Relaxed point defects in I3Br (P-1)

Each is one defect in a periodic cell, named by the atoms that it adds and removes. Nearby atoms may have rearranged, and its site needn't be the most stable one. Unless it was free, the lattice is the bulk crystal's, which may come from another functional.

One I vacancy (Br12I35, charge +1), loosely relaxed in r2SCAN+rVV10:
47
Lattice="-11.3134 5.1148 0.6332 -7.5483 -3.8134 -9.7407 -6.5232 -8.8855 8.4497" pbc="T T T"
I -12.498 -1.669 -7.648
I -16.591 -0.761 -6.783
I -14.986 -4.434 -5.897
I -8.737 -3.546 -5.91
I -14.285 1.606 -5.013
I -11.631 -6.616 -4.646
I -17.006 -1.291 -3.948
I -10.916 -0.688 -3.862
I -9.298 -4.626 -3.266
I -15.414 -5.033 -3.076
I -21.573 -5.389 -3.004
I -14.309 -9.092 -2.84
I -8.394 1.371 -2.41
I -14.571 0.838 -2.325
Br -12.074 -7.234 -2.081
I -19.575 -3.66 -2.118
I -13.444 -3.303 -2.143
I -7.482 -2.973 -2.047
Br -18.359 -7.696 -1.892
I -12.564 2.613 -1.382
Br -17.414 -1.848 -1.335
Br -11.218 -1.496 -1.329
Br -5.316 -0.693 -1.209
I -12.06 -11.01 0.123
Br -14.727 -11.122 0.181
Br -14.154 -6.249 0.597
Br -20.64 -6.311 0.725
Br -7.963 -5.707 0.757
Br -7.023 0.061 1.237
Br -13.284 -0.388 1.262
I -11.941 -4.429 1.436
I -18.067 -4.52 1.51
I -5.806 -3.935 1.457
I -17.224 -8.688 1.777
I -11.055 1.356 2.055
I -3.72 -2.193 2.221
I -9.994 -2.7 2.394
I -16.055 -2.964 2.534
I -14.544 -6.87 3.188
I -8.452 -6.44 3.301
I -13.687 -0.976 3.882
I -11.166 -9.281 4.838
I -10.399 -3.29 5.241
I -16.516 -3.74 5.315
I -8.766 -7.057 6.145
I -13 -5.745 7.002
Br -16.994 -4.544 7.86

One I vacancy (Br12I35, charge -1), relaxed in r2SCAN+rVV10:
47
Lattice="-11.3134 5.1148 0.6332 -7.5483 -3.8134 -9.7407 -6.5232 -8.8855 8.4497" pbc="T T T"
Br -8.725 -3.417 -8.491
I -12.448 -1.808 -7.662
I -16.599 -0.455 -6.739
I -15.057 -4.313 -5.864
I -8.9 -3.885 -5.911
I -14.116 1.616 -5.236
I -11.754 -6.694 -4.483
I -16.948 -1.141 -3.883
I -10.836 -0.733 -3.906
I -21.52 -5.39 -3.016
I -15.402 -5.001 -2.999
I -9.156 -4.466 -2.933
I -14.339 -9.232 -2.591
I -14.501 0.992 -2.377
I -8.365 1.359 -2.383
I -19.55 -3.653 -2.103
I -13.437 -3.252 -2.103
I -7.128 -2.687 -2.081
Br -18.274 -7.726 -1.971
Br -12.108 -7.4 -1.88
I -12.52 2.7 -1.461
Br -5.001 -0.922 -1.364
Br -17.341 -1.81 -1.313
Br -11.248 -1.375 -1.33
Br -20.206 -6.664 0.634
Br -14.236 -6.095 0.65
Br -8.018 -5.779 0.728
Br -13.222 -0.245 1.3
Br -7.105 0.146 1.31
I -18.068 -4.744 1.436
I -11.954 -4.342 1.431
I -11.224 -8.724 1.48
I -5.834 -3.934 1.509
I -16.974 -8.983 1.686
I -11.005 1.608 2.088
I -9.959 -2.632 2.333
I -16.108 -3.002 2.359
I -3.869 -2.173 2.424
I -14.584 -6.81 3.208
I -8.4 -6.452 3.31
I -13.611 -0.906 3.874
I -11.294 -9.17 4.218
I -16.449 -3.674 5.228
I -10.324 -3.279 5.195
I -8.777 -7.117 6.144
I -12.937 -5.788 6.989
Br -16.854 -4.323 7.796

One I vacancy (Br12I35, charge -3, atomic moments summing to 1.4 μB), relaxed in r2SCAN+rVV10:
47
Lattice="-11.3134 5.1148 0.6332 -7.5483 -3.8134 -9.7407 -6.5232 -8.8855 8.4497" pbc="T T T"
Br -8.888 -3.505 -8.548
I -12.54 -1.875 -7.786
I -16.552 -0.319 -6.787
I -8.939 -3.942 -5.962
I -15.037 -4.305 -5.887
I -14.034 1.695 -5.185
I -11.727 -6.751 -4.496
I -16.829 -0.992 -4.072
I -10.881 -0.82 -4.009
I -21.301 -5.333 -3.055
I -15.269 -4.936 -3.033
I -9.09 -4.497 -2.967
I -14.187 -9.255 -2.546
I -14.38 1.034 -2.354
I -8.432 1.286 -2.382
I -19.341 -3.515 -2.184
I -13.286 -3.21 -2.129
I -7.062 -2.704 -2.115
Br -11.991 -7.436 -1.852
Br -17.671 -7.339 -1.742
Br -11.119 -1.33 -1.361
Br -4.976 -0.952 -1.368
I -12.423 2.733 -1.352
Br -17.207 -1.763 -1.342
Br -20.317 -6.658 0.634
Br -14.377 -6.088 0.644
Br -8.147 -5.787 0.778
Br -13.823 -0.62 1.089
Br -7.194 0.12 1.233
I -11.264 -8.685 1.472
I -18.192 -4.737 1.476
I -12.161 -4.451 1.511
I -5.986 -3.945 1.54
I -17.078 -9.046 1.616
I -11.066 1.306 2.051
I -16.238 -3.011 2.426
I -10.153 -2.697 2.398
I -3.949 -2.251 2.411
I -14.725 -6.907 3.354
I -8.443 -6.418 3.395
I -13.735 -0.98 3.714
I -11.308 -9.125 4.21
I -16.462 -3.677 5.275
I -10.184 -3.194 5.37
I -8.724 -7.07 6.249
I -12.867 -5.485 7.038
Br -16.735 -4.336 7.88

One Br vacancy (Br11I36, charge +1), loosely relaxed in r2SCAN+rVV10:
47
Lattice="-11.3134 5.1148 0.6332 -7.5483 -3.8134 -9.7407 -6.5232 -8.8855 8.4497" pbc="T T T"
Br -8.41 -3.128 -8.45
I -12.447 -1.781 -7.677
I -16.591 -0.496 -6.756
I -15.021 -4.336 -5.958
I -8.89 -3.843 -5.898
I -14.16 1.664 -5.213
I -11.719 -6.627 -4.544
I -16.973 -1.173 -3.912
I -10.873 -0.729 -3.885
I -15.442 -4.966 -3.117
I -9.43 -4.659 -3.146
I -21.551 -5.398 -3.025
I -14.297 -9.114 -2.71
I -14.556 1.011 -2.351
I -8.359 1.321 -2.37
I -19.558 -3.688 -2.107
I -13.495 -3.237 -2.139
Br -18.29 -7.752 -1.973
Br -12.135 -7.253 -1.961
I -7.601 -3.063 -1.856
I -12.561 2.733 -1.435
Br -17.35 -1.857 -1.335
Br -11.286 -1.393 -1.322
Br -14.162 -6.224 0.643
Br -20.313 -6.552 0.663
I -12.882 -10.287 0.812
Br -7.965 -5.833 0.751
Br -7.045 0.134 1.181
Br -13.232 -0.235 1.296
I -18.05 -4.736 1.441
I -11.948 -4.337 1.424
I -5.789 -3.921 1.463
I -17.029 -8.915 1.71
I -10.892 -8.573 1.883
I -11.027 1.595 2.074
I -9.976 -2.609 2.337
I -3.815 -2.167 2.33
I -16.056 -3.035 2.359
I -14.545 -6.862 3.228
I -8.341 -6.435 3.315
I -13.629 -0.892 3.867
I -11.374 -9.165 4.444
I -16.421 -3.727 5.194
I -10.352 -3.282 5.189
I -8.71 -7.061 6.19
I -12.911 -5.807 6.985
Br -16.802 -4.399 7.772

One Br vacancy (Br11I36, charge -1), loosely relaxed in r2SCAN+rVV10:
47
Lattice="-11.3134 5.1148 0.6332 -7.5483 -3.8134 -9.7407 -6.5232 -8.8855 8.4497" pbc="T T T"
Br -8.696 -3.366 -8.418
I -12.427 -1.767 -7.678
I -16.598 -0.443 -6.736
I -14.984 -4.321 -5.946
I -8.985 -3.992 -5.796
I -14.155 1.659 -5.181
I -11.85 -6.743 -4.526
I -16.936 -1.187 -3.891
I -10.843 -0.738 -3.887
I -15.385 -5 -3.098
I -4.954 -0.488 -3.086
I -21.549 -5.386 -3
I -9.164 -4.544 -2.922
I -14.508 -9.291 -2.795
I -6.945 -2.487 -2.663
I -14.456 0.895 -2.341
I -8.468 1.444 -2.331
I -19.572 -3.654 -2.093
I -13.394 -3.305 -2.139
Br -18.282 -7.721 -1.968
Br -12.296 -7.473 -2.014
I -12.524 2.663 -1.414
Br -17.303 -1.868 -1.321
Br -11.226 -1.412 -1.316
Br -8.035 -5.723 0.645
Br -20.254 -6.6 0.684
Br -14.149 -6.163 0.686
I -12.792 -10.237 0.761
Br -7.037 0.158 1.211
Br -13.218 -0.248 1.312
I -18.063 -4.753 1.437
I -11.956 -4.317 1.433
I -5.768 -3.84 1.357
I -10.82 -8.488 1.47
I -16.959 -8.962 1.717
I -10.987 1.607 2.087
I -9.964 -2.597 2.338
I -16.104 -2.995 2.351
I -3.801 -2.16 2.389
I -8.491 -6.449 3.186
I -14.518 -6.839 3.26
I -13.614 -0.902 3.89
I -16.5 -3.653 5.219
I -10.336 -3.264 5.197
I -8.968 -7.22 6.078
I -12.997 -5.739 7.027
Br -16.905 -4.293 7.79

One interstitial I atom (Br12I37, charge +1), loosely relaxed in r2SCAN+rVV10:
49
Lattice="-11.3134 5.1148 0.6332 -7.5483 -3.8134 -9.7407 -6.5232 -8.8855 8.4497" pbc="T T T"
Br -9.302 -3.408 -8.809
I -12.511 -1.73 -7.604
I -17.145 2.079 -6.967
I -16.336 -0.741 -6.699
I -9.236 -3.945 -6.239
I -15.041 -4.319 -5.844
I -13.88 1.617 -5.049
I -11.883 -6.682 -4.696
I -10.772 -0.789 -3.864
I -16.905 -1.207 -3.766
I -9.338 -4.704 -3.278
I -21.505 -5.366 -3.011
I -15.417 -4.961 -3.001
I -14.345 -9.152 -2.843
I -7.414 -3.008 -2.293
I -14.343 0.923 -2.267
I -8.38 1.408 -2.341
Br -12.203 -7.3 -2.094
I -13.398 -3.268 -2.113
I -19.572 -3.669 -2.015
Br -18.249 -7.744 -1.936
I -12.402 2.73 -1.406
Br -11.132 -1.51 -1.312
Br -5.187 -1.148 -1.281
Br -17.345 -1.727 -1.237
Br -8.235 -5.865 0.598
I -13.059 -9.23 0.682
Br -14.271 -5.985 0.709
Br -20.05 -6.513 0.809
I -5.951 -3.965 1.337
Br -13.144 -0.109 1.349
Br -7.121 0.183 1.306
I -17.999 -4.653 1.527
I -11.996 -4.179 1.484
I -17.048 -8.904 1.746
I -10.798 -8.07 1.993
I -10.994 1.557 2.109
I -3.98 -2.237 2.228
I -16.04 -2.846 2.375
I -9.953 -2.549 2.393
I -8.433 -6.469 3.204
I -14.639 -6.686 3.325
I -13.544 -0.822 3.947
I -11.287 -9.219 4.722
I -16.405 -3.576 5.196
I -10.318 -3.258 5.236
I -8.789 -7.143 6.102
I -12.912 -5.762 7.026
Br -16.809 -4.284 7.759

One interstitial I atom (Br12I37, charge +3), loosely relaxed in r2SCAN+rVV10:
49
Lattice="-11.3134 5.1148 0.6332 -7.5483 -3.8134 -9.7407 -6.5232 -8.8855 8.4497" pbc="T T T"
Br -8.505 -3.243 -8.262
I -12.42 -1.751 -7.641
I -16.569 -0.458 -6.902
I -11.466 -5.685 -6.734
I -15.074 -4.317 -5.907
I -14.179 1.656 -5.771
I -8.884 -3.884 -5.697
I -11.706 -6.689 -3.994
I -16.976 -1.181 -4.045
I -10.816 -0.789 -3.896
I -21.496 -5.401 -3.117
I -15.465 -5.042 -3.082
I -14.398 0.588 -3.044
I -9.293 -4.595 -2.843
I -14.328 -9.311 -2.606
I -8.28 1.302 -2.314
I -19.477 -3.664 -2.241
I -13.481 -3.348 -2.146
Br -18.205 -7.8 -2.027
I -7.367 -2.857 -1.965
I -12.413 2.332 -2.018
Br -12.008 -7.634 -1.547
Br -17.365 -1.824 -1.481
Br -11.269 -1.471 -1.343
Br -4.766 -0.912 -1.123
Br -20.422 -6.24 0.259
I -14.765 1.974 0.303
Br -14.279 -6.141 0.722
Br -7.845 -5.569 0.717
I -12.936 -10.265 0.942
Br -13.515 -0.299 1.127
I -18.092 -4.572 1.324
Br -7.08 0.185 1.286
I -12.096 -4.307 1.425
I -16.969 -8.922 1.729
I -10.948 -8.499 1.829
I -5.875 -3.636 1.942
I -10.955 1.618 1.975
I -10.114 -2.551 2.297
I -16.108 -3 2.403
I -8.324 -6.331 3.238
I -14.554 -6.855 3.296
I -13.757 -0.842 3.929
I -11.099 -9.264 4.52
I -10.387 -3.265 5.135
I -16.549 -3.774 5.226
I -8.765 -7.076 6.06
I -12.822 -5.821 7.003
Br -17.033 -4.554 7.736

One interstitial I atom (Br12I37, charge -1), loosely relaxed in r2SCAN+rVV10:
49
Lattice="-11.3134 5.1148 0.6332 -7.5483 -3.8134 -9.7407 -6.5232 -8.8855 8.4497" pbc="T T T"
Br -8.605 -2.992 -8.448
I -12.404 -1.639 -7.547
I -16.357 -0.177 -6.704
I -15.014 -4.183 -5.856
I -8.934 -3.742 -5.911
I -13.867 1.781 -4.904
I -11.737 -6.593 -4.512
I -16.971 -0.983 -4.043
I -10.683 -0.663 -3.806
I -9.248 -4.522 -3.078
I -15.284 -4.893 -3.008
I -14.332 -9.145 -2.754
I -21.81 -5.68 -2.818
I -8.24 1.392 -2.331
I -19.811 -3.736 -2.155
I -13.132 -3.346 -2.226
I -14.259 1.008 -2.181
I -7.225 -2.869 -2.141
Br -12.135 -7.3 -1.958
Br -18.174 -7.692 -1.851
Br -17.868 -1.918 -1.586
Br -10.986 -1.475 -1.261
Br -5.029 -0.981 -1.289
I -12.212 2.748 -1.119
Br -15.276 -1.581 0.149
Br -14.103 -6.033 0.71
Br -8.007 -5.632 0.7
I -12.854 -10.126 0.81
Br -20.281 -6.557 0.809
Br -7.062 0.335 1.334
I -18.167 -4.686 1.418
I -11.902 -4.188 1.531
I -5.842 -3.731 1.503
I -13.054 -0.043 1.516
I -10.833 -8.461 1.745
I -16.955 -8.791 1.811
I -10.95 1.657 2.344
I -3.85 -2.013 2.401
I -16.189 -2.965 2.506
I -9.909 -2.491 2.474
I -14.43 -6.757 3.285
I -8.4 -6.333 3.262
I -13.732 -1.018 4.136
I -11.187 -9.18 4.591
I -16.639 -3.844 5.113
I -10.265 -3.178 5.332
I -8.745 -7.082 6.1
I -12.792 -5.781 7.05
Br -16.663 -4.546 8.143

One interstitial I atom (Br12I37, charge -3, atomic moments summing to 1.4 μB), relaxed in r2SCAN+rVV10:
49
Lattice="-11.3134 5.1148 0.6332 -7.5483 -3.8134 -9.7407 -6.5232 -8.8855 8.4497" pbc="T T T"
Br -8.182 -2.96 -8.199
I -12.65 -1.647 -7.729
I -16.546 -0.325 -6.748
I -15.097 -4.186 -5.929
I -9.015 -4.05 -5.794
I -14.01 1.736 -5.249
I -12.193 -7.029 -4.881
I -16.838 -1.001 -4.025
I -10.932 -0.866 -3.947
I -9.762 -4.985 -3.192
I -21.278 -5.38 -3.126
I -15.356 -4.966 -3.111
I -13.867 -9.156 -2.387
I -14.272 0.952 -2.443
I -8.386 1.185 -2.384
I -7.695 -3.113 -2.308
I -19.293 -3.602 -2.221
I -13.412 -3.262 -2.095
Br -17.627 -7.436 -1.77
I -12.105 2.465 -1.584
Br -11.799 -7.663 -1.547
Br -5.705 -1.45 -1.543
Br -17.211 -1.818 -1.323
Br -11.162 -1.451 -1.317
I -3.043 -0.596 -0.006
Br -20.342 -6.518 0.584
Br -14.311 -6.095 0.667
Br -8.164 -5.714 0.698
Br -13.846 -0.512 1.043
I -12.721 -10.226 1.105
I -6.104 -3.866 1.219
Br -7.295 0.34 1.196
I -18.097 -4.686 1.421
I -12.181 -4.397 1.525
I -17.101 -8.956 1.702
I -10.655 -8.328 1.903
I -11.24 1.513 2.099
I -4.073 -2.119 2.288
I -16.155 -2.964 2.418
I -10.147 -2.633 2.387
I -14.662 -6.956 3.361
I -8.196 -6.262 3.525
I -13.722 -0.949 3.664
I -11.291 -9.221 4.545
I -16.351 -3.729 5.246
I -10.165 -3.227 5.346
I -8.51 -6.99 6.237
I -12.645 -5.709 6.864
Br -16.562 -4.497 7.84

One interstitial I atom (Br12I37, charge +2, atomic moments summing to 0.7 μB), loosely relaxed in r2SCAN+rVV10:
49
Lattice="-11.3134 5.1148 0.6332 -7.5483 -3.8134 -9.7407 -6.5232 -8.8855 8.4497" pbc="T T T"
Br -8.496 -3.251 -8.283
I -12.424 -1.753 -7.645
I -16.588 -0.433 -6.898
I -11.561 -5.724 -6.715
I -15.128 -4.263 -5.872
I -14.162 1.673 -5.785
I -8.886 -3.925 -5.728
I -11.727 -6.71 -3.973
I -16.979 -1.143 -4.034
I -10.774 -0.812 -3.898
I -21.478 -5.416 -3.164
I -15.473 -5.011 -3.041
I -14.321 0.673 -3.048
I -9.286 -4.633 -2.863
I -14.276 -9.361 -2.566
I -19.476 -3.666 -2.281
I -8.279 1.281 -2.34
I -13.474 -3.325 -2.119
Br -18.192 -7.81 -2.016
I -7.353 -2.904 -1.974
I -12.35 2.426 -2.031
Br -11.947 -7.704 -1.521
Br -17.37 -1.811 -1.477
Br -11.212 -1.489 -1.336
Br -4.824 -0.932 -1.094
Br -20.477 -6.197 0.224
I -14.818 1.941 0.31
Br -14.266 -6.11 0.702
Br -7.939 -5.596 0.775
I -12.933 -10.261 0.976
Br -13.502 -0.307 1.083
I -18.149 -4.549 1.276
Br -7.138 0.221 1.306
I -12.058 -4.288 1.431
I -16.946 -8.953 1.72
I -10.948 -8.497 1.869
I -5.981 -3.672 2.012
I -10.975 1.653 1.957
I -16.143 -2.967 2.316
I -10.077 -2.534 2.314
I -14.553 -6.853 3.27
I -8.371 -6.381 3.31
I -13.739 -0.86 3.877
I -11.125 -9.258 4.563
I -16.485 -3.721 5.141
I -10.348 -3.272 5.153
I -8.732 -7.136 6.135
I -12.833 -5.837 6.994
Br -16.922 -4.527 7.666

One interstitial Br atom (Br13I36, charge +1), loosely relaxed in r2SCAN+rVV10:
49
Lattice="-11.3134 5.1148 0.6332 -7.5483 -3.8134 -9.7407 -6.5232 -8.8855 8.4497" pbc="T T T"
Br -8.636 -3.322 -8.574
I -12.493 -1.856 -7.658
I -16.506 -0.439 -6.749
I -9.027 -4.015 -6.01
I -15.107 -4.305 -5.784
I -14.039 1.676 -5.158
I -11.883 -6.738 -4.57
I -16.921 -1.041 -3.91
I -10.85 -0.781 -3.91
I -9.374 -4.609 -3.138
I -14.428 -9.298 -2.961
I -15.457 -4.931 -2.945
I -21.383 -5.371 -2.83
I -14.467 0.954 -2.372
I -8.41 1.328 -2.417
I -7.39 -2.827 -2.332
Br -12.262 -7.382 -2.047
I -19.476 -3.532 -1.957
I -13.437 -3.237 -2.044
Br -18.188 -7.974 -1.889
Br -5.219 -0.988 -1.486
I -12.554 2.678 -1.376
Br -17.342 -1.657 -1.315
Br -11.203 -1.417 -1.321
Br -8.486 -5.354 0.441
I -12.928 -10.333 0.646
Br -14.05 -6.263 0.613
Br -20.103 -6.499 0.705
I -6.186 -3.478 1.275
Br -7.162 0.09 1.334
I -17.906 -4.879 1.429
I -10.95 -8.593 1.534
I -11.981 -4.226 1.529
Br -13.055 -0.238 1.483
I -17.019 -9.035 1.68
Br -16.527 -0.857 2.125
I -10.947 1.622 2.125
I -3.91 -2.126 2.299
I -15.643 -3.453 2.364
I -10.06 -2.484 2.513
I -8.645 -6.311 2.974
I -14.486 -6.973 3.178
I -13.409 -0.895 4.102
I -11.315 -9.238 4.381
I -16.308 -3.766 5.307
I -10.321 -3.332 5.334
I -8.799 -7.212 5.783
I -12.924 -5.895 6.995
Br -16.851 -4.242 7.81

One interstitial Br atom (Br13I36, charge -1), relaxed in r2SCAN+rVV10:
49
Lattice="-11.3134 5.1148 0.6332 -7.5483 -3.8134 -9.7407 -6.5232 -8.8855 8.4497" pbc="T T T"
Br -8.554 -3.217 -8.421
I -12.428 -1.756 -7.621
I -16.315 -0.264 -6.72
I -15.06 -4.295 -5.875
I -8.934 -3.881 -5.863
I -13.951 1.767 -4.971
I -11.763 -6.688 -4.475
I -16.985 -1.113 -4.028
I -10.826 -0.749 -3.857
I -21.829 -5.617 -3.028
I -15.405 -5.036 -3.043
I -9.305 -4.588 -3.008
I -14.392 -9.223 -2.744
I -8.381 1.35 -2.366
I -19.775 -3.735 -2.25
I -14.39 0.883 -2.317
I -13.36 -3.378 -2.182
I -7.302 -2.898 -2.085
Br -18.265 -7.778 -1.946
Br -12.183 -7.382 -1.921
Br -17.763 -2.044 -1.577
Br -11.2 -1.488 -1.306
Br -5.098 -1.019 -1.288
I -12.391 2.671 -1.307
Br -15.328 -0.966 -0.012
Br -20.292 -6.493 0.592
Br -14.179 -6.142 0.667
Br -8.098 -5.657 0.685
I -12.872 -10.248 0.821
I -18.229 -4.744 1.288
Br -7.086 0.205 1.311
I -11.974 -4.252 1.468
I -5.95 -3.773 1.576
Br -12.838 -0.022 1.568
I -16.994 -8.902 1.747
I -10.899 -8.522 1.742
I -10.823 1.677 2.239
I -16.23 -2.948 2.293
I -9.971 -2.564 2.39
I -3.889 -2.135 2.435
I -14.538 -6.83 3.233
I -8.455 -6.411 3.235
I -13.62 -0.947 4.021
I -11.263 -9.224 4.59
I -16.651 -3.819 4.961
I -10.338 -3.296 5.241
I -8.799 -7.152 6.078
I -12.93 -5.816 7.009
Br -16.845 -4.437 7.811

One interstitial Br atom (Br13I36, charge -3), relaxed in r2SCAN+rVV10:
49
Lattice="-11.3134 5.1148 0.6332 -7.5483 -3.8134 -9.7407 -6.5232 -8.8855 8.4497" pbc="T T T"
Br -8.77 -3.055 -8.506
I -12.139 -1.812 -7.511
I -15.776 -0.438 -6.921
I -14.975 -4.416 -5.794
I -8.648 -5.455 -5.678
I -13.947 2.038 -4.995
I -11.962 -6.831 -4.387
I -16.381 -0.959 -4.284
I -10.941 -0.62 -3.9
I -15.656 -5.077 -3.039
I -21.347 -5.229 -2.919
I -9.623 -4.374 -2.794
I -14.523 -9.179 -2.668
I -13.618 -3.251 -2.204
I -14.425 1.272 -2.228
I -19.337 -3.341 -2.144
I -7.588 -2.647 -2.07
I -8.605 1.573 -2.083
Br -18.314 -7.76 -1.92
Br -12.255 -7.438 -1.811
Br -17.299 -1.562 -1.463
Br -11.643 -1.474 -1.404
Br -5.254 -0.861 -1.379
I -12.527 3.033 -1.157
Br -14.439 -5.966 0.5
I -9.828 0.615 0.513
Br -8.287 -5.807 0.606
I -13.26 -10.488 0.788
Br -20.236 -6.385 0.785
Br -13.66 -0.48 1.235
I -12.339 -4.449 1.297
I -5.986 -3.841 1.435
I -18.103 -4.531 1.467
Br -6.496 0.081 1.492
I -11.154 -8.529 1.614
I -16.846 -8.697 1.832
I -10.235 -2.695 2.31
I -16.147 -2.819 2.441
I -3.888 -2.381 2.51
Br -11.546 2.183 2.613
I -8.528 -6.385 3.188
I -14.563 -6.649 3.627
I -13.642 -0.868 3.852
I -11.429 -9.095 4.417
I -10.537 -3.382 5.047
I -16.507 -3.486 5.261
I -8.915 -7.054 6.058
I -13.004 -5.626 7.3
Br -16.784 -4.089 7.894

One interstitial Br atom (Br13I36, charge -2, atomic moments summing to 0.7 μB), loosely relaxed in r2SCAN+rVV10:
49
Lattice="-11.3134 5.1148 0.6332 -7.5483 -3.8134 -9.7407 -6.5232 -8.8855 8.4497" pbc="T T T"
Br -9.02 -2.984 -8.555
I -12.25 -1.664 -7.47
Br -18.887 -1.283 -7.173
I -15.668 -0.72 -6.775
I -14.914 -4.523 -5.799
I -8.473 -5.286 -5.609
I -14.056 2.067 -4.994
I -11.842 -6.843 -4.47
I -16.343 -1.111 -4.094
I -10.997 -0.598 -3.84
I -15.616 -5.143 -3.03
I -21.36 -5.273 -2.919
I -14.5 -9.184 -2.782
I -9.567 -4.369 -2.8
I -19.373 -3.426 -2.167
I -13.603 -3.329 -2.192
I -14.468 1.294 -2.185
I -8.625 1.582 -2.137
I -7.569 -2.613 -2.039
Br -18.339 -7.786 -1.922
Br -12.244 -7.468 -1.903
Br -17.291 -1.561 -1.457
Br -11.61 -1.529 -1.389
Br -5.261 -0.819 -1.373
I -12.552 3.054 -1.174
Br -14.423 -5.982 0.458
I -9.785 0.697 0.477
Br -8.149 -5.732 0.595
I -13.475 -10.471 0.783
Br -20.333 -6.351 0.803
I -12.333 -4.471 1.286
Br -13.495 -0.445 1.26
I -5.9 -3.936 1.421
I -18.135 -4.496 1.508
Br -6.456 0.003 1.506
I -11.308 -8.569 1.597
I -17.005 -8.542 1.889
I -10.217 -2.725 2.306
I -3.8 -2.417 2.408
I -16.145 -2.838 2.491
I -8.537 -6.399 3.177
I -14.617 -6.661 3.559
I -13.602 -0.9 3.833
I -11.501 -9.086 4.418
I -10.522 -3.386 5.051
I -16.511 -3.478 5.321
I -8.936 -7.057 6.005
I -13.02 -5.632 7.231
Br -16.829 -4.108 7.945

Br in place of one I atom (Br13I35, charge -2), loosely relaxed in r2SCAN+rVV10:
48
Lattice="-11.3134 5.1148 0.6332 -7.5483 -3.8134 -9.7407 -6.5232 -8.8855 8.4497" pbc="T T T"
Br -8.914 -3.455 -8.509
I -12.448 -1.757 -7.612
I -16.853 -0.536 -6.852
I -9.008 -3.903 -5.924
I -15.068 -4.244 -5.816
I -14.056 1.603 -5.185
I -11.859 -6.692 -4.409
I -17.171 -1.222 -4.09
I -10.779 -0.751 -3.885
I -15.432 -4.926 -2.951
I -9.21 -4.479 -2.936
I -21.649 -5.328 -2.718
I -14.414 -9.212 -2.542
I -14.709 0.852 -2.444
I -8.395 1.393 -2.342
I -13.423 -3.204 -2.071
I -7.19 -2.671 -2.084
Br -18.25 -7.746 -1.916
Br -12.196 -7.356 -1.796
I -19.538 -3.608 -1.831
I -12.668 2.628 -1.586
Br -17.362 -1.742 -1.355
Br -11.223 -1.359 -1.328
Br -5.087 -0.937 -1.34
Br -22.828 -6.287 -0.366
Br -14.226 -6.018 0.712
Br -8.109 -5.735 0.734
Br -19.691 -6.475 0.853
Br -13.38 -0.158 1.1
Br -7.11 0.195 1.354
I -11.199 -8.671 1.515
I -11.946 -4.273 1.509
I -5.919 -3.888 1.531
I -16.901 -8.991 1.696
I -17.788 -4.532 1.653
I -11.365 1.445 1.914
I -9.973 -2.548 2.414
I -3.935 -2.205 2.499
I -15.851 -2.694 2.578
I -14.573 -6.743 3.261
I -8.431 -6.401 3.317
I -11.311 -9.13 4.232
I -13.462 -0.857 4.326
I -16.465 -3.612 5.286
I -10.311 -3.267 5.26
I -8.817 -7.118 6.154
I -12.967 -5.75 7.034
Br -17.171 -4.566 7.72

Br in place of one I atom (Br13I35, charge -1, atomic moments summing to 0.7 μB), loosely relaxed in r2SCAN+rVV10:
48
Lattice="-11.3134 5.1148 0.6332 -7.5483 -3.8134 -9.7407 -6.5232 -8.8855 8.4497" pbc="T T T"
Br -8.793 -3.47 -8.488
I -12.35 -1.817 -7.639
I -16.67 -0.415 -6.716
I -15.093 -4.224 -5.86
I -8.989 -3.954 -5.931
I -13.967 1.555 -5.143
I -11.906 -6.646 -4.535
I -17.005 -1.097 -3.91
I -10.755 -0.785 -3.862
I -15.487 -4.9 -2.997
I -21.612 -5.25 -2.876
I -9.293 -4.546 -2.942
I -14.518 -9.166 -2.695
I -14.554 0.947 -2.319
I -8.404 1.428 -2.304
I -13.497 -3.199 -2.081
I -7.293 -2.762 -2.075
Br -18.288 -7.66 -1.978
Br -12.364 -7.284 -1.955
I -19.587 -3.549 -1.957
I -12.579 2.697 -1.417
Br -17.374 -1.764 -1.284
Br -11.247 -1.383 -1.303
Br -5.157 -0.981 -1.347
Br -11.918 -10.729 -0.482
Br -14.179 -6.138 0.722
Br -8.104 -5.823 0.698
Br -19.85 -6.721 0.78
Br -7.098 0.234 1.328
I -11.927 -4.351 1.449
Br -13.163 -0.214 1.366
I -11.128 -8.783 1.537
I -17.899 -4.737 1.535
I -5.883 -3.954 1.462
I -16.837 -9.054 1.722
I -11.082 1.575 2.109
I -9.939 -2.616 2.323
I -16.031 -2.867 2.444
I -3.917 -2.217 2.375
I -14.562 -6.778 3.297
I -8.514 -6.471 3.267
I -13.561 -0.862 4.097
I -11.359 -9.278 4.3
I -10.32 -3.243 5.185
I -16.454 -3.619 5.273
I -8.894 -7.147 6.112
I -12.972 -5.697 7.038
Br -16.947 -4.329 7.812
